Relaxed point defects in InGaN2 (Pmc21)

Each is one defect in a periodic cell, named by the atoms that it adds and removes. Nearby atoms may have rearranged, and its site needn't be the most stable one. Unless it was free, the lattice is the bulk crystal's, which may come from another functional.

One interstitial Al atom (AlGa16In16N32), relaxed in r2SCAN with the lattice free:
65
Lattice="6.693 5.8565 5.5025 6.7907 5.7483 -5.5059 -13.3916 -0.0985 -21.8973" pbc="T T T"
N -8.291 3.566 -23.856
Ga -8.332 3.805 -21.914
In -3.3 6.616 -21.863
Ga -1.474 9.539 -21.863
N -6.638 4.692 -21.379
In -6.662 4.745 -19.195
Ga -1.564 7.64 -19.178
In 0.077 10.514 -19.147
Ga -8.659 2.057 -18.987
N -3.279 6.802 -18.611
N -10.138 0.929 -18.538
N -4.968 3.673 -18.421
N -8.382 3.791 -18.307
Ga -5.027 3.788 -16.461
Ga 1.664 9.504 -16.452
In -3.26 6.772 -16.415
N -3.429 4.681 -15.887
N -6.636 4.697 -15.827
N -8.364 1.963 -15.661
N -0.644 5.26 -15.563
N 1.485 7.687 -15.626
N -1.757 8.001 -15.446
Al -0.268 7.027 -15.102
Ga -4.995 1.908 -13.785
In -3.346 4.718 -13.711
In 3.447 10.559 -13.673
Ga 1.828 7.756 -13.639
N -6.66 0.907 -13.34
N -0.009 6.9 -13.208
N -5.037 3.648 -12.9
N -1.683 3.633 -12.921
Ga -1.707 3.747 -10.996
In 0.015 6.781 -10.959
In 3.451 6.821 -10.994
Ga 4.971 9.726 -10.917
N 0.052 4.638 -10.583
N -3.394 4.611 -10.355
N 1.722 7.839 -10.237
N 5.145 7.91 -10.208
In 0.041 4.604 -8.444
In 3.439 4.815 -8.33
Ga 5.1 7.74 -8.257
Ga -1.645 1.936 -8.22
In 6.732 10.512 -8.093
N -3.332 1.05 -7.674
N 3.401 6.878 -7.685
N -1.634 3.738 -7.393
In 0.759 5.867 -6.025
Ga 2.1 3.75 -5.648
In 3.389 6.773 -5.469
In 6.76 6.775 -5.534
Ga 8.493 9.596 -5.546
N 3.649 4.688 -4.868
N 5.051 7.847 -4.682
Ga 1.725 1.961 -2.777
Ga 8.419 7.677 -2.843
In 3.428 4.783 -2.723
N 0.011 1.087 -2.218
N 6.721 6.865 -2.208
N 8.518 9.444 -2.128
N 1.702 3.748 -1.998
In 6.723 6.92 -0.024
N 3.358 4.824 0.501
N 1.685 2.057 0.716
N 8.454 7.933 0.758
